Relaxed surfaces of KTa3S6 (P-62m)

Miller indices refer to the conventional cell with roughly a = 5.7 Å, c = 8.1 Å. A slab's termination, or an adsorbate's site, needn't be the most stable one. Unless it was free, the lattice is the bulk crystal's, which may come from another functional.

A (0001) slab (4 K, 24 S and 12 Ta atoms), relaxed in PBEsol:
40
Lattice="5.7397 0 0 0 9.9414 0 0 0 31.8762" pbc="T T F"
K 5.726 0 8.097
S 1.932 0 10.318
S 4.773 1.671 10.329
S 1.916 3.312 10.309
S 4.785 4.971 10.319
S 1.916 6.629 10.309
S 4.773 8.27 10.329
Ta 0.006 0 11.872
Ta 2.857 1.669 11.871
Ta 0.015 3.326 11.863
Ta 2.865 4.971 11.854
Ta 0.015 6.615 11.863
Ta 2.857 8.273 11.871
S 1.924 0 13.412
S 4.781 1.667 13.404
S 1.912 3.314 13.419
S 4.785 4.971 13.411
S 1.912 6.627 13.419
S 4.781 8.275 13.404
K 5.738 0 15.928
K 2.868 4.971 15.948
S 1.916 0 18.466
S 4.782 1.657 18.457
S 1.911 3.304 18.472
S 4.794 4.971 18.464
S 1.911 6.638 18.472
S 4.782 8.285 18.457
Ta 5.735 0 20.022
Ta 2.884 1.645 20.014
Ta 5.727 3.302 20.005
Ta 2.876 4.971 20.004
Ta 5.727 6.639 20.005
Ta 2.884 8.297 20.014
S 1.903 3.299 21.547
S 1.903 6.642 21.547
S 1.915 0 21.557
S 4.786 1.658 21.567
S 4.801 4.971 21.559
S 4.786 8.283 21.567
K 2.856 4.971 23.779

A (0001) slab (2 K, 12 S and 6 Ta atoms), relaxed in PBEsol with the first 7 atoms held:
20
Lattice="5.7397 0 0 -2.8698 4.9707 0 0 0 29.3439" pbc="T T F"
K 0 0 13.406
S 1.92 0 15.938
S -0.96 1.663 15.938
S 1.91 3.308 15.938
Ta 0 0 17.485
Ta 2.87 1.657 17.485
Ta 0 3.314 17.485
S 1.912 0 7.78
S -0.956 1.656 7.78
S 1.914 3.314 7.78
Ta 0 0 9.315
Ta 2.87 1.657 9.313
Ta 0 3.314 9.313
S 1.92 0 10.875
S -0.96 1.663 10.875
S 1.91 3.308 10.875
S 1.932 0 19.038
S -0.966 1.673 19.038
S 1.904 3.297 19.038
K 0 0 21.236
